Relaxed structures: amorphous Zn35Sn27In26Si12 oxide

A learned potential made each cell by melting and quenching, and DFT then relaxed it at 0 K.

A cell of the glass, with its volume free (In10O61Si5Sn11Zn14), relaxed in r2SCAN+rVV10:
101
Lattice="10.728 0 0 0 10.728 0 0 0 10.728" pbc="T T T"
Sn 7.233 0.836 0.106
O 6.08 7.015 0.06
O 3.473 2.643 0.229
In 7.992 6.265 0.172
O 3.71 5.809 0.323
Sn 10.476 8.289 0.369
O 9.223 1.269 0.5
O 7.163 9.602 0.567
O 0.937 2.319 0.797
Zn 2.938 7.555 0.895
Sn 9.965 3.537 1.031
O 8.271 4.643 1.405
O 8.927 7.654 1.432
O 0.36 9.965 1.383
Si 2.475 2.215 1.459
Zn 5.163 6.147 1.597
O 2.854 0.646 1.716
O 1.098 7.386 1.708
O 6.794 1.537 1.936
O 0.463 4.781 2.13
Zn 6.94 3.407 2.232
Zn 10.076 0.639 2.36
In 7.353 8.762 2.496
O 3.273 8.917 2.604
O 9.228 2.546 2.653
Si 1.193 6.088 2.748
O 2.807 3.051 2.799
O 5.714 4.779 2.874
Zn 1.432 9.369 2.868
Zn 4.257 10.725 2.905
O 2.821 6.027 3.032
O 5.865 7.314 2.982
O 6.024 10.232 3.362
O 8.764 10.235 3.515
Zn 3.911 4.508 3.568
O 0.597 1.477 3.791
Sn 7.303 0.955 3.921
O 0.546 6.657 4.128
O 8.247 7.626 4.102
In 4.133 7.83 4.102
O 6.803 2.871 4.222
In 7.198 5.776 4.199
Sn 9.971 2.915 4.434
O 4.096 1.036 4.674
In 2.289 2.195 4.727
O 9.079 4.75 4.707
O 0.578 9.481 4.768
Sn 9.38 8.829 5.132
O 8.872 1.547 5.327
Zn 5.383 2.6 5.43
O 3.764 3.648 5.409
O 0.806 3.774 5.359
O 5.667 8.828 5.433
O 3.089 9.412 5.452
O 4.236 6.448 5.591
Sn 10.658 5.64 5.701
Si 1.612 9.773 6.022
O 6.445 0.889 6.063
O 6.799 5.963 6.248
Sn 4.759 10.497 6.19
O 1.718 0.678 6.466
O 9.732 7.296 6.496
O 8.762 9.889 6.658
In 3.426 5.025 6.931
Sn 5.585 7.459 6.862
O 1.557 5.989 7.081
Sn 8.284 1.088 7.218
O 1.292 8.94 7.337
O 9.88 4.963 7.533
O 3.99 1.281 7.566
Zn 8.191 6.139 7.567
O 7.646 2.952 7.687
O 4.676 9.282 7.846
Si 2.372 1.35 7.871
O 10.115 1.467 8.077
O 1.905 2.886 8.052
O 4.187 6.719 8.206
Zn 10.664 3.302 8.284
O 7.028 7.888 8.281
Zn 8.606 9.071 8.438
In 2.839 8.407 8.562
O 4.344 4.092 8.672
Sn 0.332 6.245 8.673
O 7.586 0.14 8.882
O 7.224 5.136 9.135
O 2.043 0.447 9.215
Si 7.708 3.569 9.174
Zn 4.903 2.217 9.266
Zn 5.243 5.703 9.543
O 9.464 6.96 9.594
O 10.048 9.5 9.6
O 9.219 3.542 9.823
O 1.371 7.53 9.829
In 5.819 9.022 9.789
In 0 0.661 9.933
O 0.75 4.68 9.852
In 2.71 4.284 10.032
O 6.674 2.752 10.141
O 5.248 0.474 10.169
O 3.738 8.855 10.418
Zn 3.433 0.04 10.679

A cell of the glass, with its volume free (In10O61Si5Sn11Zn14), relaxed in r2SCAN+rVV10:
101
Lattice="10.7544 0 0 0 10.7544 0 0 0 10.7544" pbc="T T T"
O 8.603 0.088 0.069
Si 9.39 4.49 0.071
Si 5.124 5.889 0.324
O 3.582 6.415 0.322
O 6.209 7.097 0.414
Zn 1.912 5.009 0.453
O 10.062 8.784 0.478
O 5.738 2.332 0.558
O 2.213 3.077 0.574
O 7.88 4.144 0.627
In 8.286 7.505 0.635
Zn 0.921 7.703 1.027
O 0.601 1.006 1.113
O 10.61 4.586 1.11
In 7.003 0.726 1.204
O 3.354 0.651 1.416
Zn 3.037 9.5 1.632
O 5.234 5.071 1.727
Sn 9.907 10.496 1.678
Zn 4.982 3.195 2.124
O 1.648 6.101 2.154
O 1.213 9.157 2.348
O 8.707 1.283 2.384
Sn 2.014 1.886 2.421
Zn 7.193 4.707 2.443
O 7.845 8.491 2.409
O 4.026 8.187 2.606
Zn 3.597 6.293 2.675
O 5.916 0.069 2.819
Sn 0.118 5.005 3.061
O 10.079 6.988 3.137
In 5.861 8.768 3.1
O 3.526 2.881 3.274
O 0.545 3 3.251
O 8.914 4.376 3.394
O 9.85 9.97 3.618
O 6.238 3.354 3.736
O 6.736 6.344 3.675
O 1.835 0.612 3.968
In 9.351 2.415 4.08
Sn 0.527 8.48 4.06
Zn 6.228 1.347 4.163
Sn 8.341 7.361 4.17
O 3.834 5.43 4.354
O 7.071 9.067 4.981
Sn 4.252 3.591 5.077
Zn 6.962 4.823 5.078
O 0.352 5.041 5.056
O 7.917 1.118 5.208
O 1.617 7.458 5.329
Si 1.314 0.54 5.478
O 9.537 8.277 5.484
Sn 9.121 10.283 5.528
O 5.025 1.733 5.642
Zn 3.397 6.786 5.589
O 4.61 8.374 5.632
O 10.64 1.355 5.733
O 8.525 5.894 5.658
O 0.625 9.814 5.708
Si 9.804 4.938 5.998
O 9.172 3.442 6.098
O 5.617 4.422 6.344
Si 6.089 8.702 6.287
O 2.772 3.449 6.405
O 2.518 0.533 6.565
Zn 3.649 9.727 6.766
Zn 0.747 8.156 6.933
O 6.809 7.462 7.006
In 6.364 1.298 7.164
O 5.714 10.031 7.188
O 10.367 5.466 7.435
O 3.273 6.103 7.455
O 8.725 10.659 7.456
In 1.625 4.757 7.593
Zn 3.108 2.03 7.668
In 9.702 2.115 7.682
In 5.502 5.888 7.823
O 2.352 8.797 7.932
O 0.989 2.805 8.227
In 8.7 6.718 8.201
O 10.197 8.233 8.297
O 7.725 2.129 8.433
O 7.404 5.145 8.389
O 4.896 2.003 8.659
O 4.802 7.677 8.804
O 0.022 0.423 9.127
Sn 2.913 7.28 9.241
Sn 9.285 9.778 9.225
Zn 1.652 10.032 9.257
O 2.562 0.996 9.462
O 1.54 5.815 9.479
O 7.831 8.409 9.487
In 6.754 3.524 9.603
O 5.163 4.879 9.791
Zn 5.942 8.76 9.788
O 9.835 3.218 9.881
Sn 0.846 2.104 10.138
O 9.269 6.041 10.267
Sn 4.301 1.153 10.433
O 2.221 8.698 10.599
O 5.599 10.409 10.626

A cell of the glass, with its volume free (In10O59Si5Sn10Zn14), relaxed in r2SCAN+rVV10:
98
Lattice="10.6288 0 0 0 10.6288 0 0 0 10.6288" pbc="T T T"
O 3.7 3.554 0.136
Si 8.146 2.971 0.272
Sn 4.287 5.384 0.514
O 0.456 6.434 0.614
O 7.806 9.599 0.73
O 6.56 3.198 0.802
O 5.211 0.9 0.867
O 2.331 1.07 0.907
O 5.129 8.879 0.875
O 1.05 3.814 1.01
O 2.416 8.851 1.221
In 9.111 7.913 1.322
O 9.038 3.163 1.632
Si 1.205 5.309 1.563
O 10.086 0.209 1.771
O 2.741 5.789 1.798
O 5.3 6.405 1.898
Zn 1.215 10.219 1.863
Sn 6.293 10.192 1.973
Zn 3.848 7.784 2.081
O 8.07 6.41 2.315
Si 6.247 2.802 2.382
Zn 3.029 1.599 2.602
O 7.118 1.431 2.857
O 4.742 2.591 2.931
In 9.315 1.566 2.992
O 0.463 5.549 3.022
O 6.94 4.054 3.13
In 9.136 4.792 3.074
O 10.168 8.342 3.282
O 7.604 9.204 3.28
Sn 6.396 5.978 3.521
O 1.972 0.081 3.633
O 5.041 10.385 3.62
O 2.016 2.847 3.795
O 3.085 7.766 3.927
Zn 1.025 7.188 4.008
Si 8.979 9.133 4.075
O 10.024 3.112 4.271
O 4.581 5.151 4.277
Zn 3.414 9.655 4.343
Zn 3.718 3.513 4.418
O 9.439 0.052 4.607
O 8.097 5.588 4.808
In 5.878 1.165 4.907
Si 0.933 3.234 4.937
O 5.796 7.282 5.041
Zn 0.897 0.265 5.165
Sn 3.767 6.538 5.454
O 6.74 2.842 5.57
O 1.399 4.625 5.573
O 8.77 8.489 5.589
O 4.164 2.202 5.849
O 1.519 7.176 5.901
Zn 8.185 3.921 5.966
O 0.993 2.022 6.148
In 7.504 6.937 6.334
O 3.171 10.183 6.325
O 6.774 10.441 6.275
Sn 8.858 10.218 6.713
O 0.323 9.921 6.767
In 5.356 3.64 6.982
O 9.732 4.059 6.995
O 3.962 5.211 6.994
O 3.776 7.829 7.053
In 5.2 9.366 7.114
Zn 3.005 1.399 7.153
O 6.924 5.05 7.248
Sn 1.899 8.722 7.249
O 8.815 1.464 7.338
In 0.569 5.544 7.294
O 9.063 6.514 7.777
Sn 10.443 2.491 7.923
O 6.272 7.68 7.989
Zn 4.559 6.473 8.388
O 0.904 7.31 8.439
O 6.041 2.556 8.549
Zn 7.156 1.029 8.63
O 1.237 3.813 8.605
O 8.447 9.628 8.566
Zn 9.561 8.009 8.915
O 3.202 1.55 9.027
Sn 7.63 5.569 9.046
O 5.506 10.263 8.963
O 2.451 9.309 9.114
O 0.286 1.466 9.551
O 5.71 5.462 9.709
O 8.613 4.062 9.814
O 3.336 6.703 9.945
In 6.659 8.702 9.852
Zn 5.053 2.328 10.112
Sn 1.893 2.638 10.228
O 8.092 7.148 10.188
O 8.184 1.487 10.291
Sn 1.634 7.816 10.307
In 3.746 10.396 10.402
Zn 9.617 0.124 10.473
O 10.435 8.864 10.514

A cell of the glass, with its volume free (In12O62Si4Sn11Zn14), relaxed in r2SCAN+rVV10:
103
Lattice="10.9553 0 0 0 10.9553 0 0 0 10.9553" pbc="T T T"
Zn 5.018 8.026 0.048
O 6.028 0.815 0.057
O 10.022 5.08 0.222
In 1.695 1.913 0.404
O 3.3 0.541 0.507
O 6.851 8.837 0.537
O 2.853 3.666 0.64
Sn 0.426 6.688 0.582
O 1.078 8.819 0.632
In 6.257 4.83 0.962
O 2.539 6.527 1.079
Sn 8.229 7.385 1.117
Zn 2.717 9.775 1.286
O 9.049 10.796 1.4
In 4.84 1.62 1.608
Zn 10.401 9.472 1.562
O 0.382 2.613 1.815
O 4.181 8.622 1.819
In 9.749 4.158 2.122
O 10.081 7.501 2.052
O 5.716 3.359 2.225
O 0.572 5.345 2.314
O 7.965 5.595 2.256
Zn 5.977 9.287 2.288
O 5.411 6.336 2.356
Zn 2.033 3.98 2.47
O 5.879 0.166 2.85
Zn 7.88 0.513 2.761
O 8.692 2.302 2.91
Sn 3.498 6.905 2.88
O 1.896 10.599 2.875
Zn 10.472 1.366 3.049
O 3.36 2.407 2.991
O 7.487 8.192 2.997
O 1.76 7.987 3.489
Zn 0.229 6.61 3.649
O 10.55 9.682 3.62
O 3.129 5.089 3.66
Sn 6.802 6.417 3.821
Si 1.212 9.503 3.846
Zn 2.479 1.158 4.06
In 4.64 3.637 4.172
O 9.601 4.417 4.265
O 0.699 1.728 4.472
O 7.831 10.567 4.495
O 6.449 4.659 4.63
Sn 8.124 3.079 4.747
O 4.419 7.294 4.742
In 8.877 8.786 4.783
O 6.358 2.128 4.893
Sn 5.965 0.209 4.976
O 4.011 0.306 4.972
O 10.522 7.242 5.288
O 7.82 7.03 5.409
O 1.516 9.827 5.42
O 9.278 1.68 5.741
In 9.404 5.604 6.123
Sn 0.184 2.516 6.214
Si 3.833 7.413 6.274
O 4.521 3.618 6.351
O 8.164 3.99 6.532
O 2.142 2.034 6.625
O 2.296 6.968 6.608
Zn 6.258 4.314 6.679
In 0.639 8.437 6.652
O 3.939 9.037 6.688
In 2.917 10.915 6.697
O 0.214 4.432 6.769
O 9.46 9.345 6.761
O 6.549 10.403 6.798
O 5.002 6.927 7.332
In 8.57 0.493 7.363
Zn 1.474 5.496 7.795
Sn 3.59 2.789 7.948
Sn 5.607 8.993 7.851
O 4.232 0.856 8.02
O 10.569 1.528 7.953
O 9.281 6.273 8.127
O 1.504 10.584 8.218
O 3.072 4.645 8.517
O 7.348 1.774 8.557
O 6.743 4.467 8.584
O 7.103 7.934 8.56
O 0.198 8.215 8.587
Sn 9.109 8.27 8.605
Si 0.843 0.99 8.865
Zn 6.037 6.252 8.954
O 8.732 10.237 9.088
O 1.917 2.177 9.236
Si 6.597 2.94 9.359
O 4.974 2.881 9.553
In 8.701 4.953 9.616
O 4.666 9.304 9.565
Zn 4.526 0.348 9.841
O 1.282 6.059 9.789
Zn 0.848 9.486 9.822
O 0.385 0.471 10.354
Sn 3.003 5.25 10.445
O 4.811 6.098 10.505
O 9.547 7.924 10.605
O 7.468 3.405 10.696
O 7.342 6.193 10.692
In 7.717 10.712 10.756

A cell of the glass, with its volume free (In10O61Si5Sn11Zn14), relaxed in r2SCAN+rVV10:
101
Lattice="10.7693 0 0 0 10.7693 0 0 0 10.7693" pbc="T T T"
O 10.293 0.71 0.158
Zn 1.292 4.017 0.335
O 3.126 4.807 0.32
O 4.428 9.237 0.268
O 7.608 9.184 0.413
O 9.414 6.315 0.476
O 6.602 6.482 0.541
O 7.747 3.196 0.605
Zn 6.044 10.364 0.747
Zn 1.537 0.864 0.792
O 2.347 7.29 0.959
Sn 9.231 4.401 1.12
Zn 8.907 10.631 1.434
O 4.649 2.628 1.595
Sn 8.022 7.493 1.584
O 9.801 8.685 1.566
Zn 6.58 2.411 1.903
O 0.224 3.827 1.95
Zn 3.398 5.554 2.127
O 7.177 0.506 2.2
In 3.54 8.878 2.162
O 4.521 0.123 2.285
In 0.755 7.819 2.279
O 1.633 9.793 2.322
O 2.342 1.635 2.381
O 8.238 5.542 2.516
O 4.487 7.018 2.569
Si 3.938 1.61 2.683
O 9.918 0.712 2.872
O 0.108 6.121 3.34
O 7.104 8.165 3.38
Zn 5.955 10.274 3.539
O 7.221 2.914 3.649
O 2.849 4.465 3.57
In 0.976 0.516 3.688
Sn 0.855 4.172 3.888
In 8.449 1.331 4.099
O 4.377 1.907 4.246
O 1.805 7.844 4.16
O 4.432 9.078 4.163
Sn 7.879 4.699 4.315
O 5.925 5.304 4.253
Sn 5.248 7.164 4.406
O 9.709 3.787 4.488
O 1.218 2.37 4.746
Zn 4.427 3.963 4.708
O 9.988 8.917 4.895
O 7.183 10.529 4.986
Sn 0.112 7.05 5.164
Sn 8.03 8.671 5.242
O 8.775 6.598 5.296
Sn 2.731 8.838 5.611
O 1.512 10.518 5.579
O 1.072 5.313 5.708
O 9.438 1.185 5.939
Zn 4.563 0.956 6.013
O 3.883 7.165 6.009
O 6.502 7.569 6.119
O 7.785 4.069 6.272
Zn 9.456 3.084 6.414
O 4.961 4.226 6.528
In 1.489 1.627 6.644
O 4.048 9.926 6.655
O 1.062 8.019 6.751
Zn 7.889 0.644 7.012
In 10.558 9.721 7.034
O 3.378 2.25 7.075
O 8.456 9.481 7.13
In 7.805 5.885 7.158
O 6.003 1.123 7.439
O 0.313 3.177 7.619
In 4.969 8.14 7.561
Si 4.084 3.611 7.691
Sn 1.021 5.049 7.663
O 9.904 5.832 7.654
O 0.535 0.549 8.149
O 2.922 4.69 8.213
O 8.644 1.924 8.514
O 6.073 9.53 8.661
Si 5.517 0.29 8.759
O 7.577 7.209 8.856
O 3.177 8.309 8.924
O 3.925 0.196 9.122
O 4.874 3.198 9.082
O 7.127 4.873 9.072
O 9.973 8.873 9.123
O 5.012 6.526 9.176
Zn 7.951 9.146 9.162
Sn 10.51 1.997 9.359
In 7.011 2.843 9.405
O 1.185 6.15 9.359
In 9.962 6.86 9.399
Si 6.54 6.239 9.743
Si 3.335 9.646 9.889
Sn 3.072 6.495 9.954
O 6.249 0.948 10.065
O 1.804 2.327 10.244
O 10.257 3.871 10.17
O 1.907 10.025 10.48
Zn 3.73 2.891 10.604
Zn 0.05 9.593 10.631

A cell of the glass, with its volume free (In10O61Si5Sn11Zn14), relaxed in r2SCAN+rVV10:
101
Lattice="10.773 0 0 0 10.773 0 0 0 10.773" pbc="T T T"
O 5.057 10.102 0.074
Zn 5.101 2.626 0.196
O 0.793 6.362 0.545
O 8.522 3.059 0.587
Zn 5.73 6.175 0.64
O 0.176 1.05 0.815
O 3.508 1.537 0.777
O 2.567 9.81 0.779
Sn 6.867 9.476 0.888
In 2.755 5.704 0.961
O 8.61 8.318 0.997
Si 3.863 10.736 1.042
Zn 9.004 4.81 1.081
Sn 1.659 2.337 1.564
O 7.217 0.509 1.664
O 4.258 6.884 1.764
O 7.131 5.527 1.92
In 0.708 9.994 1.862
In 9.141 1.652 1.978
O 2.873 3.9 2.002
O 5.609 2.912 2.107
Si 0.418 6.609 2.146
O 9.755 5.906 2.429
O 6.404 8.366 2.537
O 4.56 10.716 2.546
O 0.073 2.959 2.674
O 0.314 8.133 2.719
O 1.907 0.712 2.935
O 1.677 6.031 2.99
In 8.105 7.125 3.023
O 9.821 10.675 2.964
Sn 6.188 1.262 3.299
Sn 6.63 4.199 3.382
Sn 4.668 7.814 3.445
O 7.905 2.569 3.48
O 2.961 8.841 3.726
Zn 3.091 4.867 3.796
O 4.774 5.883 4.197
Sn 3.174 -0.001 4.304
O 7.287 10.643 4.332
Zn 10.77 2.579 4.511
Zn 1.242 8.012 4.454
O 8.785 8.114 4.632
O 5.661 3.062 4.746
O 7.469 5.529 4.692
Sn 9.186 10.117 4.737
O 4.968 0.531 4.945
O 5.489 8.382 5.253
O 1.902 1.599 5.404
O 2.613 4.085 5.511
O 9.957 1.086 5.594
O 0.085 9.21 5.672
O 1.979 6.886 5.761
O 10.255 3.819 5.895
In 5.784 6.38 6.047
Sn 6.322 10.106 6.047
Zn 8.699 5.076 6.196
O 2.775 10.058 6.204
Si 2.679 2.693 6.325
In 1.003 5.206 6.489
In 0.828 0.133 6.666
Sn 5.895 2.877 6.731
O 8.252 9.768 6.677
O 6.979 1.218 6.836
Zn 8.997 2.239 6.828
In 9.267 7.981 6.801
O 4.054 2.052 6.902
Zn 2.776 8.106 6.948
O 5.007 4.631 7.095
O 10.088 6.162 7.228
O 7.464 6.822 7.183
O 7.656 3.786 7.339
O 4.442 7.09 7.611
O 1.811 2.978 7.704
Zn 3.803 0.101 7.785
O 5.554 9.991 7.94
O 1.805 5.634 8.42
Sn 3.805 5.353 8.519
O 0.232 0.032 8.556
O 2.848 9.036 8.644
Zn 7.28 0.531 8.755
O 8.993 1.993 8.768
O 2.768 1.009 9.118
Si 2.433 2.58 9.215
In 7.651 6.555 9.196
O 9.377 7.857 9.152
Zn 0.06 6.084 9.327
In 4.671 8.441 9.329
O 6.252 2.148 9.453
Sn 7.806 3.47 9.511
O 3.706 3.573 9.553
Zn 1.603 10.002 9.717
Zn 10.534 1.488 9.751
O 9.14 5.153 9.842
O 6.409 4.975 9.871
O 8.172 10.094 10.063
O 3.973 6.377 10.18
O 1.272 2.942 10.301
O 6.383 7.835 10.355
Si 9.326 8.93 10.391
O 0.065 9.258 10.763
